Relaxed point defects in In2Se2S (I41md)

Each is one defect in a periodic cell, named by the atoms that it adds and removes. Nearby atoms may have rearranged, and its site needn't be the most stable one. Unless it was free, the lattice is the bulk crystal's, which may come from another functional.

One S vacancy (In20S9Se20, charge -2), relaxed in r2SCAN+rVV10:
49
Lattice="0 0 -11.9517 11.1318 3.7106 -5.9759 3.7106 -11.1318 -5.9759" pbc="T T T"
In 13.066 -3.779 -20.881
S 10.784 -7.347 -19.239
Se 13.035 -3.833 -18.274
Se 9.189 -3.533 -18.334
In 11.178 2.049 -18.072
In 11.241 -1.907 -17.942
In 10.967 -5.46 -17.726
S 7.493 -7.747 -16.277
S 7.292 0.161 -16.34
In 13.239 -6.999 -15.562
Se 3.674 -9.389 -15.408
Se 11.07 1.975 -15.427
Se 3.732 -5.571 -15.315
Se 11.107 -1.852 -15.34
Se 10.709 -5.284 -15.191
In 5.505 -7.538 -14.955
In 9.29 0.076 -15.008
In 9.469 -7.506 -14.85
In 5.336 0.043 -14.879
S 7.643 -3.732 -13.335
Se 12.995 -7.381 -12.7
Se 5.547 -7.422 -12.361
Se 2.02 0.037 -12.354
Se 9.295 0.099 -12.41
Se 5.436 -0.051 -12.278
Se 9.433 -7.531 -12.227
In 7.43 -1.744 -11.976
In 7.456 -9.242 -11.864
In 7.545 -5.71 -11.945
In 7.285 1.804 -11.882
S 3.679 -3.669 -10.376
S 11.129 -3.688 -10.377
Se 7.401 -1.766 -9.374
Se 7.62 1.876 -9.361
Se 7.173 -9.333 -9.334
Se 7.437 -5.65 -9.344
In 5.647 -3.725 -8.982
In 9.183 -3.682 -8.952
In 1.722 -3.613 -8.948
S 3.667 -7.373 -7.438
S 11.436 0.01 -7.431
S 3.755 -0.053 -7.341
Se 5.665 -3.781 -6.392
Se 1.795 -3.65 -6.344
In 3.753 -9.407 -6.1
In 3.682 -5.483 -5.962
In 3.809 -1.952 -5.85
Se 3.945 -2.109 -3.304
In 1.57 -0.44 -3.189

One S vacancy (In20S9Se20, charge -1, atomic moments summing to 0.6 μB), relaxed in r2SCAN+rVV10:
49
Lattice="0 0 -11.9517 11.1318 3.7106 -5.9759 3.7106 -11.1318 -5.9759" pbc="T T T"
In 13.125 -3.711 -20.886
S 10.967 -7.406 -19.322
Se 13.058 -3.765 -18.29
Se 9.186 -3.651 -18.321
In 11.176 1.984 -17.994
In 11.05 -5.486 -17.855
In 11.172 -1.937 -17.927
S 7.582 -7.52 -16.312
S 7.244 0.054 -16.335
Se 11.075 1.94 -15.381
Se 3.745 -9.353 -15.348
Se 3.793 -5.514 -15.337
Se 11.143 -5.437 -15.286
Se 11.035 -1.897 -15.336
In 13.254 -7.317 -15.244
In 5.572 -7.463 -14.987
In 9.253 0.055 -15.005
In 9.535 -7.454 -14.853
In 5.293 0.012 -14.874
S 7.562 -3.724 -13.382
Se 12.939 -7.445 -12.508
Se 5.548 -7.408 -12.389
Se 1.959 0.026 -12.404
Se 9.302 0.06 -12.406
Se 9.429 -7.465 -12.25
Se 5.429 -0.046 -12.277
In 7.506 -5.671 -11.954
In 7.425 -1.759 -11.983
In 7.463 -9.207 -11.909
In 7.32 1.778 -11.91
S 3.657 -3.736 -10.378
S 11.17 -3.655 -10.363
Se 7.436 -5.629 -9.356
Se 7.407 -1.782 -9.382
Se 7.585 1.795 -9.353
Se 7.25 -9.216 -9.347
In 1.699 -3.698 -8.952
In 5.63 -3.715 -8.986
In 9.205 -3.688 -8.961
S 3.65 -7.424 -7.411
S 3.698 -0.011 -7.385
S 11.284 -0.015 -7.418
Se 1.762 -3.706 -6.357
Se 5.631 -3.724 -6.388
In 3.7 -9.411 -6.01
In 3.692 -5.489 -5.983
In 3.721 -1.939 -5.926
Se 3.634 -1.968 -3.358
In 1.577 -0.068 -3.175

One Se vacancy (In20S10Se19, charge +2), relaxed in r2SCAN+rVV10:
49
Lattice="0 0 -11.9517 11.1318 3.7106 -5.9759 3.7106 -11.1318 -5.9759" pbc="T T T"
In 12.798 -3.31 -20.729
S 11.096 -7.496 -19.341
S 11.32 0.072 -19.218
Se 13.088 -3.777 -18.27
Se 9.23 -3.656 -18.272
In 11.083 -5.542 -17.92
In 11.152 -1.898 -17.814
In 11.22 2.056 -17.797
S 7.591 0.088 -16.539
S 7.311 -7.01 -16.259
Se 3.577 -5.445 -15.413
Se 11.198 -5.555 -15.318
Se 11.122 -1.96 -15.25
In 5.632 0.035 -15.167
Se 11.213 1.982 -15.214
In 9.305 -7.352 -14.955
In 9.416 0.049 -14.957
In 12.678 -7.711 -14.824
In 5.912 -6.164 -14.501
S 7.379 -4.155 -13.333
Se 5.438 -0.129 -12.565
Se 9.413 -7.67 -12.364
Se 9.253 -0.196 -12.372
Se 5.481 -7.435 -12.285
In 7.351 -9.338 -12.151
Se 12.933 -7.347 -12.248
Se 1.959 0.215 -12.238
In 7.266 -1.958 -12.12
In 7.357 1.635 -12.008
In 7.59 -5.948 -11.617
S 3.684 -3.9 -10.429
S 11.082 -3.601 -10.371
S 3.721 -10.54 -9.672
Se 7.452 -9.293 -9.531
Se 7.267 -1.919 -9.518
Se 7.177 1.639 -9.401
Se 7.53 -5.769 -9.085
In 5.605 -3.92 -8.985
In 1.785 -3.757 -8.944
In 9.132 -3.671 -8.906
S 3.635 -7.144 -7.845
S 3.63 -0.133 -7.598
In 3.684 -9.456 -7.22
Se 5.66 -3.774 -6.387
Se 1.754 -3.747 -6.347
In 3.706 -5.522 -6.081
In 3.717 -2.002 -6.089
Se 3.918 -2.026 -3.483
In 2.217 -0.2 -2.849

One Se vacancy (In20S10Se19, charge -2), relaxed in r2SCAN+rVV10:
49
Lattice="0 0 -11.9517 11.1318 3.7106 -5.9759 3.7106 -11.1318 -5.9759" pbc="T T T"
In 12.988 -4.122 -21.426
S 11.191 -7.463 -19.334
Se 13.019 -3.796 -18.686
Se 9.19 -3.717 -18.321
In 11.212 -1.975 -18.116
In 11.161 -5.478 -17.942
In 11.149 1.982 -17.897
In 3.7 -9.202 -17.232
S 7.745 -6.976 -16.454
S 7.389 -0.025 -16.366
In 5.596 -7.87 -15.463
Se 11.137 -1.867 -15.475
Se 3.732 -5.753 -15.382
Se 11.336 -5.385 -15.336
Se 11.059 2.013 -15.274
In 9.342 0.01 -14.953
In 9.507 -7.274 -14.9
In 5.474 -0.03 -14.898
In 13.038 -7.328 -14.81
S 7.295 -3.663 -13.404
Se 5.528 -7.58 -12.704
Se 9.359 -7.358 -12.302
Se 5.501 0.017 -12.304
Se 9.357 -0.032 -12.35
Se 12.955 -7.399 -12.241
Se 1.925 0.036 -12.179
In 7.279 -5.704 -12.097
In 7.433 -9.202 -11.984
In 7.435 -1.791 -11.898
In 7.438 1.772 -11.876
S 10.811 -3.345 -10.506
S 3.602 -3.572 -10.426
Se 7.23 -5.62 -9.471
Se 7.463 -9.203 -9.366
Se 7.28 -1.728 -9.311
Se 7.53 1.86 -9.29
In 5.524 -3.666 -8.978
In 9.047 -3.712 -8.97
In 1.711 -3.632 -8.935
S 11.177 0.079 -7.435
S 3.814 -0.098 -7.332
S 3.744 -7.616 -7.246
Se 1.775 -3.768 -6.354
Se 5.619 -3.752 -6.389
In 3.724 -5.587 -5.97
In 3.697 -2.012 -5.862
S 0.107 -0.052 -4.321
Se 3.705 -1.977 -3.263
In 1.976 0.038 -2.796

One In vacancy (In19S10Se20, charge -3), relaxed in r2SCAN+rVV10:
49
Lattice="0 0 -11.9517 11.1318 3.7106 -5.9759 3.7106 -11.1318 -5.9759" pbc="T T T"
In 13.119 -3.969 -21.11
S 11.303 -7.521 -19.351
Se 13.075 -3.76 -18.455
Se 9.236 -3.888 -18.324
In 11.124 -2.017 -17.963
In 11.249 -5.576 -17.922
In 11.13 1.985 -17.844
S 7.497 -7.335 -16.35
S 7.43 0.063 -16.29
Se 3.705 -9.423 -15.823
Se 3.703 -5.606 -15.351
Se 11.083 -2.046 -15.355
Se 11.24 -5.605 -15.334
Se 11.233 1.777 -15.249
In 5.424 -7.696 -15.121
In 9.416 -7.482 -14.91
In 5.468 -0.022 -14.897
In 9.421 -0.016 -14.909
In 12.957 -7.584 -14.696
S 7.263 -3.645 -13.424
Se 5.461 -7.449 -12.467
Se 9.351 -7.283 -12.315
Se 2.051 -0.25 -12.275
Se 9.351 -0.16 -12.296
Se 5.469 0.045 -12.306
Se 12.768 -7.672 -12.207
In 7.316 -5.618 -12.05
In 7.445 -9.087 -11.874
In 7.315 -1.807 -11.851
In 7.497 1.696 -11.908
S 11.051 -3.72 -10.422
S 3.723 -3.084 -10.25
S 11.108 3.543 -10.266
Se 7.415 -5.72 -9.443
Se 7.355 -9.254 -9.302
Se 7.302 -1.925 -9.298
Se 7.395 1.675 -9.328
In 9.131 -3.736 -8.972
In 1.942 -4.035 -8.865
In 5.409 -4.11 -8.836
S 3.665 -6.06 -8.149
S 3.879 0.244 -7.49
S 11.033 -0.039 -7.337
Se 5.746 -3.453 -6.291
Se 1.724 -3.363 -6.285
In 3.769 -1.728 -6.116
In 3.69 -5.111 -5.905
Se 3.77 -1.925 -3.509
In 1.899 -0.139 -2.813

One In vacancy (In19S10Se20, charge -2, atomic moments summing to 0.6 μB), relaxed in r2SCAN+rVV10:
49
Lattice="0 0 -11.9517 11.1318 3.7106 -5.9759 3.7106 -11.1318 -5.9759" pbc="T T T"
In 13.131 -4.029 -21.052
S 11.104 -7.549 -19.334
Se 13.07 -3.786 -18.401
Se 9.217 -3.836 -18.32
In 11.187 -5.573 -17.948
In 11.144 -2.039 -17.938
In 11.178 1.844 -17.821
S 7.51 -7.437 -16.319
S 7.394 0.084 -16.285
Se 3.712 -5.692 -15.398
Se 11.229 -5.601 -15.358
Se 3.74 -9.58 -15.34
Se 11.048 -2.051 -15.333
Se 11.225 1.756 -15.27
In 5.456 -7.729 -15.044
In 12.988 -7.565 -14.925
In 9.427 -7.482 -14.871
In 5.439 -0.009 -14.876
In 9.382 -0.03 -14.903
S 7.385 -3.655 -13.427
Se 5.532 -7.379 -12.414
Se 13.29 -7.271 -12.413
Se 1.585 0.175 -12.434
Se 9.452 -7.319 -12.277
Se 9.282 -0.094 -12.299
Se 5.374 -0.027 -12.277
In 7.427 -5.602 -12.016
In 7.479 -9.071 -11.871
In 7.305 -1.82 -11.857
In 7.371 1.683 -11.87
S 11.123 3.508 -10.505
S 11.087 -3.819 -10.401
S 3.682 -3.083 -10.256
Se 7.432 -5.711 -9.414
Se 7.35 -9.235 -9.298
Se 7.309 -1.926 -9.307
Se 7.431 1.668 -9.271
In 9.148 -3.734 -8.972
In 1.95 -4.097 -8.854
In 5.408 -4.093 -8.858
S 3.682 -6.078 -8.188
S 3.874 0.233 -7.455
S 11.115 -0.059 -7.366
Se 5.721 -3.451 -6.294
Se 1.706 -3.405 -6.286
In 3.734 -1.748 -6.094
In 3.694 -5.141 -5.937
Se 3.725 -1.933 -3.457
In 1.867 -0.104 -3.003

One interstitial S atom (In20S11Se20, charge -2), loosely relaxed in r2SCAN+rVV10:
51
Lattice="0 0 -11.9517 11.1318 3.7106 -5.9759 3.7106 -11.1318 -5.9759" pbc="T T T"
In 13.02 -3.659 -20.967
S 11.206 -7.243 -19.421
Se 13.08 -3.595 -18.366
Se 9.2 -3.618 -18.317
In 11.17 -5.364 -17.899
In 11.14 -1.86 -17.937
In 11.17 2.001 -17.943
S 7.455 -0.061 -16.392
S 7.408 -5.631 -15.767
Se 3.68 -9.228 -15.382
Se 3.606 -5.47 -15.436
S 7.421 -9.105 -15.279
Se 11.244 -5.397 -15.336
Se 11.184 -1.835 -15.34
Se 11.065 2.024 -15.334
In 5.678 -7.274 -15.072
In 9.146 -7.23 -15.051
In 12.909 -7.382 -14.983
In 5.464 0.076 -15.019
In 9.354 0.013 -14.916
S 7.318 -3.494 -13.267
In 7.426 -9.208 -12.616
Se 12.875 -7.462 -12.376
Se 5.444 -7.388 -12.415
Se 9.358 -7.32 -12.391
Se 1.924 0.1 -12.391
Se 5.464 0.244 -12.412
Se 9.327 0.119 -12.324
In 7.369 -5.62 -12.069
In 7.438 1.949 -12.01
In 7.318 -1.587 -11.813
S 3.661 -3.556 -10.372
S 11.04 -3.599 -10.409
S 11.154 3.577 -10.413
Se 7.436 -9.249 -9.78
Se 7.333 -5.526 -9.424
Se 7.367 1.954 -9.447
Se 7.372 -1.618 -9.209
In 9.105 -3.638 -8.97
In 5.597 -3.571 -8.922
In 1.761 -3.529 -8.89
S 3.597 -7.508 -7.535
S 11.198 0.069 -7.431
S 3.712 -0.449 -7.304
Se 5.634 -3.905 -6.351
Se 1.712 -3.83 -6.318
In 3.642 -5.612 -6.055
In 3.625 -9.36 -5.986
In 3.72 -2.179 -5.685
Se 3.74 -1.963 -3.125
In 1.999 0.075 -3.062

One interstitial S atom (In20S11Se20, charge -1, atomic moments summing to 0.7 μB), loosely relaxed in r2SCAN+rVV10:
51
Lattice="0 0 -11.9517 11.1318 3.7106 -5.9759 3.7106 -11.1318 -5.9759" pbc="T T T"
In 13.011 -3.634 -20.959
S 11.097 -7.321 -19.399
Se 13.038 -3.653 -18.357
Se 9.174 -3.625 -18.315
In 11.105 -5.413 -17.915
In 11.127 -1.878 -17.928
In 11.167 2.009 -17.938
S 7.438 0.079 -16.402
S 7.405 -6.146 -16.174
Se 3.629 -9.259 -15.376
Se 3.651 -5.454 -15.353
S 7.41 -9.16 -15.301
Se 11.177 -5.431 -15.341
Se 11.11 -1.867 -15.329
Se 11.136 2.005 -15.334
In 5.574 -7.39 -15.005
In 9.236 -7.362 -15.001
In 12.916 -7.363 -14.996
In 5.476 0.081 -14.992
In 9.353 0.075 -14.939
S 7.412 -3.574 -13.372
Se 12.907 -7.409 -12.392
Se 5.447 -7.317 -12.366
Se 9.363 -7.305 -12.362
Se 1.932 0.102 -12.381
Se 5.47 0.112 -12.389
Se 9.342 0.105 -12.345
In 7.408 -9.093 -12.191
In 7.401 -5.575 -12.009
In 7.4 1.877 -11.98
In 7.395 -1.658 -11.921
S 3.67 -3.64 -10.399
S 11.047 -3.605 -10.417
Se 7.429 -9.157 -9.517
Se 7.371 -5.565 -9.39
Se 7.425 1.883 -9.405
Se 7.366 -1.684 -9.322
In 5.608 -3.638 -8.962
In 9.13 -3.643 -8.96
In 1.753 -3.649 -8.937
S 3.664 -7.389 -7.464
S 3.651 -0.099 -7.367
S 11.192 0.061 -7.409
Se 5.624 -3.717 -6.37
Se 1.743 -3.734 -6.347
In 3.664 -9.309 -6.001
In 3.7 -5.493 -5.975
In 3.679 -1.987 -5.867
S 0.024 -0.008 -4.466
Se 3.721 -1.903 -3.283
In 1.963 0.082 -3.034

One interstitial Se atom (In20S10Se21, charge -2), loosely relaxed in r2SCAN+rVV10:
51
Lattice="0 0 -11.9517 11.1318 3.7106 -5.9759 3.7106 -11.1318 -5.9759" pbc="T T T"
In 12.984 -3.651 -20.971
S 11.227 -7.188 -19.46
Se 13.078 -3.563 -18.369
Se 9.191 -3.645 -18.345
In 11.186 -5.344 -17.895
In 11.107 -1.864 -17.94
In 11.158 1.981 -17.93
S 7.446 -0.069 -16.377
Se 7.418 -5.562 -15.577
Se 3.605 -9.276 -15.37
Se 3.608 -5.506 -15.443
S 7.413 -9.135 -15.258
Se 11.268 -5.429 -15.337
Se 11.17 -1.866 -15.34
Se 11.047 1.989 -15.328
In 5.61 -7.386 -15.032
In 12.948 -7.39 -14.993
In 9.212 -7.346 -15.026
In 5.468 0.052 -14.985
In 9.338 -0.031 -14.893
S 7.341 -3.281 -13.263
In 7.426 -9.194 -12.524
Se 12.871 -7.479 -12.391
Se 5.443 -7.382 -12.382
Se 9.37 -7.328 -12.373
In 7.383 -5.559 -12.377
Se 1.922 0.071 -12.373
Se 5.459 0.331 -12.389
Se 9.354 0.184 -12.31
In 7.466 2.008 -12.059
In 7.319 -1.464 -11.713
S 3.628 -3.532 -10.391
S 11.028 -3.549 -10.429
Se 7.446 -9.248 -9.717
Se 7.334 -5.501 -9.626
Se 7.43 1.918 -9.485
Se 7.342 -1.62 -9.132
In 9.078 -3.661 -9.008
In 5.597 -3.631 -8.985
In 1.748 -3.559 -8.887
S 3.61 -7.536 -7.528
S 11.155 0.063 -7.435
S 3.716 -0.415 -7.267
Se 5.63 -3.933 -6.399
Se 1.725 -3.839 -6.313
In 3.645 -5.63 -6.06
In 3.621 -9.385 -5.979
In 3.74 -2.185 -5.688
S 0.057 -0.133 -4.447
Se 3.753 -1.988 -3.115
In 2.015 0.052 -3.045

One interstitial Se atom (In20S10Se21, charge -1, atomic moments summing to 0.7 μB), loosely relaxed in r2SCAN+rVV10:
51
Lattice="0 0 -11.9517 11.1318 3.7106 -5.9759 3.7106 -11.1318 -5.9759" pbc="T T T"
In 13.007 -3.633 -20.948
S 11.119 -7.298 -19.388
Se 9.186 -3.601 -18.313
Se 13.046 -3.649 -18.346
In 11.105 -5.4 -17.888
In 11.151 -1.863 -17.936
In 11.185 2.008 -17.931
Se 7.423 -6.157 -16.399
S 7.426 0.074 -16.413
Se 3.61 -9.272 -15.362
S 7.418 -9.167 -15.32
Se 3.655 -5.465 -15.346
Se 11.197 -5.439 -15.315
Se 11.101 -1.871 -15.338
Se 11.131 2.004 -15.33
In 5.569 -7.425 -15.02
In 9.26 -7.397 -15.008
In 12.938 -7.371 -14.988
In 5.477 0.076 -14.986
In 9.347 0.072 -14.959
S 7.445 -3.566 -13.382
Se 12.913 -7.424 -12.384
Se 5.451 -7.281 -12.38
Se 9.36 -7.322 -12.364
Se 1.941 0.109 -12.354
Se 5.479 0.115 -12.386
Se 9.344 0.114 -12.364
In 7.38 -9.083 -12.146
In 7.42 -5.564 -12.015
In 7.406 1.888 -11.989
In 7.408 -1.653 -11.926
S 3.653 -3.634 -10.399
S 11.047 -3.599 -10.413
Se 7.432 -9.15 -9.486
Se 7.371 -5.562 -9.394
Se 7.459 1.869 -9.412
Se 7.365 -1.686 -9.327
In 5.602 -3.64 -8.977
In 9.131 -3.642 -8.956
In 1.743 -3.654 -8.926
S 3.655 -7.397 -7.453
S 11.225 0.073 -7.419
S 3.451 -0.081 -7.32
Se 5.608 -3.69 -6.38
Se 1.732 -3.762 -6.338
In 3.658 -9.313 -5.987
In 3.707 -5.496 -5.968
In 3.644 -1.984 -5.855
S 0.049 -0.009 -4.451
Se 3.729 -1.911 -3.267
In 1.975 0.075 -3.005

One interstitial In atom (In21S10Se20, charge +3), relaxed in r2SCAN+rVV10:
51
Lattice="0 0 -11.9517 11.1318 3.7106 -5.9759 3.7106 -11.1318 -5.9759" pbc="T T T"
In 13.056 -3.942 -20.911
S 11.009 -7.352 -19.435
Se 13.191 -3.822 -18.328
Se 9.369 -3.686 -18.192
In 11.214 1.921 -18.026
In 11.303 -5.57 -17.856
In 11.44 -1.906 -17.898
S 14.835 -7.403 -16.466
S 7.417 -6.358 -16.159
In 7.428 -3.728 -16.193
S 7.409 -1.107 -16.159
Se 3.921 -9.339 -15.426
Se 10.897 1.887 -15.434
Se 3.42 -5.473 -15.317
Se 11.349 -5.401 -15.283
Se 11.408 -1.975 -15.312
In 12.93 -7.543 -14.996
In 5.358 -7.187 -14.944
In 9.466 -7.149 -14.914
In 5.357 -0.322 -14.908
In 9.466 -0.269 -14.949
S 7.509 -3.728 -13.446
Se 5.522 -7.471 -12.37
Se 12.918 -7.526 -12.411
Se 9.325 0.045 -12.38
Se 1.933 0.087 -12.402
Se 9.401 -7.393 -12.342
Se 5.451 -0.094 -12.338
In 7.503 -9.248 -12.087
In 7.323 1.793 -12.099
In 7.422 -5.722 -11.94
In 7.456 -1.737 -11.936
S 11.083 -4.131 -10.32
S 3.736 -3.343 -10.328
Se 7.624 -9.318 -9.482
Se 7.215 1.86 -9.491
Se 7.277 -5.666 -9.328
Se 7.555 -1.794 -9.323
In 1.769 -3.5 -8.956
In 9.154 -3.856 -8.915
In 5.672 -3.606 -8.928
S 3.518 -7.393 -7.469
S 3.802 -0.096 -7.482
S 11.392 -0.052 -7.459
Se 1.65 -3.643 -6.373
Se 5.474 -3.756 -6.248
In 3.639 -9.36 -6.071
In 3.424 -5.544 -5.955
In 3.53 -1.886 -5.91
Se 3.459 -2.047 -3.337
In 1.896 0.104 -3.037

One interstitial In atom (In21S10Se20, charge +1), relaxed in r2SCAN+rVV10:
51
Lattice="0 0 -11.9517 11.1318 3.7106 -5.9759 3.7106 -11.1318 -5.9759" pbc="T T T"
In 13.036 -3.701 -20.94
S 11.336 -7.465 -19.344
Se 9.15 -3.883 -18.353
Se 13.001 -3.583 -18.337
In 11.212 -5.516 -17.929
In 10.946 -1.989 -17.917
In 10.971 1.96 -17.854
S 7.379 -7.372 -16.367
S 7.379 0.618 -16.049
Se 3.678 -9.355 -15.303
Se 3.683 -5.479 -15.327
Se 11.126 -5.448 -15.33
Se 11.01 -1.911 -15.318
Se 11.205 1.97 -15.266
In 5.447 -7.424 -14.926
In 12.873 -7.376 -14.879
In 9.303 -7.331 -14.922
In 5.349 0.12 -14.811
In 9.404 0.116 -14.8
S 7.236 -3.772 -13.491
Se 5.399 -7.474 -12.333
Se 9.295 -7.363 -12.322
Se 12.838 -7.318 -12.289
Se 1.87 -0.132 -12.341
Se 9.35 -0.09 -12.227
Se 5.451 0.02 -12.232
In 7.353 -1.824 -12.076
In 7.288 -5.648 -11.976
In 7.381 -9.146 -11.881
In 7.456 1.737 -11.927
S 3.693 -3.763 -10.429
S 11.114 -3.78 -10.443
S 11.05 3.587 -10.391
Se 7.431 -1.907 -9.479
Se 7.348 -5.705 -9.382
Se 7.236 -9.172 -9.286
Se 7.356 1.833 -9.315
In 9.193 -3.858 -9.001
In 1.762 -3.765 -8.992
In 5.604 -3.77 -8.965
S 3.868 -7.443 -7.396
S 3.973 0.023 -7.309
S 10.47 0.01 -7.266
In 7.207 -0.203 -6.946
Se 1.786 -3.748 -6.387
Se 5.652 -3.686 -6.369
In 3.746 -5.509 -5.963
In 3.752 -9.367 -5.943
In 3.68 -1.971 -5.95
Se 3.739 -1.92 -3.355
In 1.855 -0.071 -2.985

S in place of one In atom (In19S11Se20, charge +1), relaxed in r2SCAN+rVV10:
50
Lattice="0 0 -11.9517 11.1318 3.7106 -5.9759 3.7106 -11.1318 -5.9759" pbc="T T T"
In 12.977 -3.728 -21.045
S 10.906 -7.461 -19.387
S 11.78 0.091 -19.234
Se 13.09 -3.892 -18.467
Se 9.266 -3.599 -18.397
In 11.301 -1.939 -18.003
In 11.056 -5.528 -17.949
In 11.088 1.963 -17.868
S 14.729 -7.357 -16.35
S 7.439 -7.311 -16.392
S 7.342 -0.09 -16.409
Se 3.735 -9.336 -15.737
Se 11.164 -5.488 -15.354
Se 11.116 -1.935 -15.406
Se 11.126 1.935 -15.259
Se 3.672 -5.518 -15.233
In 5.526 -7.39 -14.956
In 9.309 -0.01 -15.003
In 9.352 -7.347 -14.92
In 5.429 -0.063 -14.948
In 12.835 -7.523 -14.842
S 7.219 -3.794 -13.39
Se 5.45 -7.592 -12.387
Se 5.323 -0.079 -12.356
Se 9.209 -0.027 -12.41
Se 12.804 -7.668 -12.289
Se 9.324 -7.37 -12.322
Se 1.812 0.417 -12.311
In 7.498 -9.248 -12.016
In 7.3 -1.83 -11.997
In 7.26 1.74 -11.965
In 7.29 -5.708 -11.917
S 11.069 -3.788 -10.536
S 3.724 -3.689 -10.375
Se 7.451 -9.19 -9.415
Se 7.446 -1.763 -9.405
Se 7.286 1.753 -9.381
Se 7.326 -5.642 -9.311
In 1.749 -3.729 -8.995
In 9.169 -3.74 -9.035
In 5.641 -3.621 -8.917
S 3.637 -0.076 -7.44
S 4.94 -7.478 -6.783
Se 1.789 -3.906 -6.384
Se 5.691 -3.547 -6.296
S 3.877 -9.105 -6.103
In 3.573 -1.95 -5.932
In 3.892 -5.37 -5.843
Se 3.525 -1.909 -3.325
In 1.869 0.135 -3.064

S in place of one In atom (In19S11Se20, charge +2, atomic moments summing to 0.7 μB), relaxed in r2SCAN+rVV10:
50
Lattice="0 0 -11.9517 11.1318 3.7106 -5.9759 3.7106 -11.1318 -5.9759" pbc="T T T"
In 12.969 -3.714 -21.031
S 10.911 -7.467 -19.386
S 11.693 0.109 -19.269
Se 13.115 -3.893 -18.452
Se 9.295 -3.587 -18.402
In 11.057 -5.533 -17.955
In 11.326 -1.926 -17.999
In 11.003 1.926 -17.844
S 7.44 -7.383 -16.422
S 14.736 -7.321 -16.354
S 7.352 -0.076 -16.419
Se 3.742 -9.323 -15.717
Se 11.111 -5.484 -15.352
Se 11.149 -1.942 -15.405
Se 11.081 1.932 -15.255
Se 3.667 -5.506 -15.227
In 5.545 -7.347 -14.964
In 9.306 -0.056 -14.991
In 12.819 -7.473 -14.896
In 9.347 -7.402 -14.947
In 5.448 -0.042 -14.941
S 7.265 -3.792 -13.413
Se 5.503 -7.552 -12.39
Se 9.233 -0.048 -12.403
Se 12.723 -7.594 -12.301
Se 9.33 -7.437 -12.339
Se 5.345 -0.065 -12.35
Se 1.731 0.356 -12.302
In 7.472 -9.297 -11.988
In 7.307 -1.831 -12.003
In 7.301 1.732 -11.97
In 7.349 -5.667 -11.907
S 11.082 -3.816 -10.543
S 3.719 -3.648 -10.39
Se 7.444 -9.181 -9.392
Se 7.445 -1.763 -9.41
Se 7.335 1.735 -9.367
Se 7.351 -5.634 -9.314
In 1.753 -3.707 -9.001
In 9.186 -3.723 -9.036
In 5.637 -3.621 -8.933
S 3.628 -0.087 -7.447
S 4.927 -7.504 -6.73
Se 1.771 -3.882 -6.387
Se 5.691 -3.577 -6.308
S 3.874 -9.101 -6.054
In 3.59 -1.957 -5.929
In 3.855 -5.357 -5.843
Se 3.548 -1.903 -3.318
In 1.875 0.125 -3.062

Se in place of one In atom (In19S10Se21, charge +1), relaxed in r2SCAN+rVV10:
50
Lattice="0 0 -11.9517 11.1318 3.7106 -5.9759 3.7106 -11.1318 -5.9759" pbc="T T T"
In 12.989 -3.694 -21
S 10.953 -7.474 -19.389
S 11.708 0.039 -19.28
Se 13.097 -3.877 -18.422
Se 9.264 -3.641 -18.386
In 11.279 -1.962 -17.983
In 11.081 -5.543 -17.948
In 11.135 1.916 -17.879
S 7.423 -7.346 -16.403
S 14.727 -7.329 -16.351
S 7.351 -0.074 -16.403
Se 3.703 -9.347 -15.609
Se 11.12 -1.942 -15.389
Se 11.154 -5.502 -15.348
Se 11.137 1.923 -15.279
Se 3.684 -5.496 -15.247
In 5.515 -7.383 -14.957
In 9.316 -0.012 -14.996
In 12.821 -7.536 -14.866
In 9.333 -7.363 -14.928
In 5.429 -0.058 -14.949
S 7.267 -3.782 -13.406
Se 5.446 -7.545 -12.379
Se 5.345 -0.084 -12.355
Se 9.236 -0.021 -12.403
Se 12.829 -7.693 -12.295
Se 9.325 -7.375 -12.329
Se 1.806 0.349 -12.322
In 7.47 -9.223 -12.003
In 7.331 -1.828 -12
In 7.278 1.731 -11.963
In 7.307 -5.688 -11.923
S 11.097 -3.804 -10.512
S 3.729 -3.652 -10.374
Se 7.448 -9.181 -9.4
Se 7.478 -1.766 -9.409
Se 7.282 1.74 -9.374
Se 7.325 -5.635 -9.319
In 9.183 -3.757 -9.027
In 1.763 -3.741 -8.985
In 5.651 -3.604 -8.916
S 3.577 -0.038 -7.439
S 4.892 -7.401 -6.898
Se 1.8 -3.898 -6.379
Se 5.699 -3.49 -6.3
Se 3.711 -9.159 -6.107
In 3.566 -1.929 -5.95
In 3.927 -5.356 -5.866
Se 3.527 -1.903 -3.341
In 1.872 0.136 -3.069

In in place of one S atom (In21S9Se20, charge +1), relaxed in r2SCAN+rVV10:
50
Lattice="0 0 -11.9517 11.1318 3.7106 -5.9759 3.7106 -11.1318 -5.9759" pbc="T T T"
In 13.172 -3.563 -20.857
S 11.541 -7.416 -19.312
In 14.702 -7.438 -18.941
Se 9.21 -3.828 -18.294
Se 13.116 -3.609 -18.269
In 11.237 -5.455 -17.887
In 11.062 -1.957 -17.92
In 11.109 1.939 -17.926
S 7.744 -7.431 -16.259
S 7.115 0.014 -16.269
Se 3.894 -5.436 -15.351
Se 3.826 -9.235 -15.293
Se 11.498 -5.536 -15.305
Se 10.955 -1.991 -15.335
Se 11.011 1.798 -15.317
In 13.385 -7.425 -14.972
In 5.709 -7.325 -14.964
In 9.139 -0.101 -14.962
In 9.705 -7.459 -14.807
In 5.158 0.012 -14.817
S 7.525 -3.712 -13.351
Se 5.518 -7.31 -12.382
Se 9.344 -0.052 -12.376
Se 12.923 -7.398 -12.332
Se 1.947 -0.068 -12.298
Se 9.399 -7.56 -12.217
Se 5.458 0.064 -12.224
In 7.325 -9.185 -11.917
In 7.54 -5.655 -11.917
In 7.379 -1.777 -11.914
In 7.47 1.753 -11.924
S 3.623 -3.792 -10.341
S 11.215 -3.631 -10.321
Se 7.054 -9.227 -9.333
Se 7.443 -5.634 -9.325
Se 7.405 -1.784 -9.323
Se 7.806 1.79 -9.344
In 5.619 -3.716 -8.971
In 1.679 -3.86 -8.909
In 9.222 -3.704 -8.947
S 3.872 -7.463 -7.389
S 11.02 -0.02 -7.394
S 3.168 -0.02 -7.315
Se 5.609 -3.594 -6.367
Se 1.719 -3.877 -6.321
In 3.794 -5.504 -5.991
In 3.755 -9.407 -5.945
In 3.558 -1.991 -5.937
Se 3.359 -1.901 -3.349
In 1.484 -0.007 -2.989
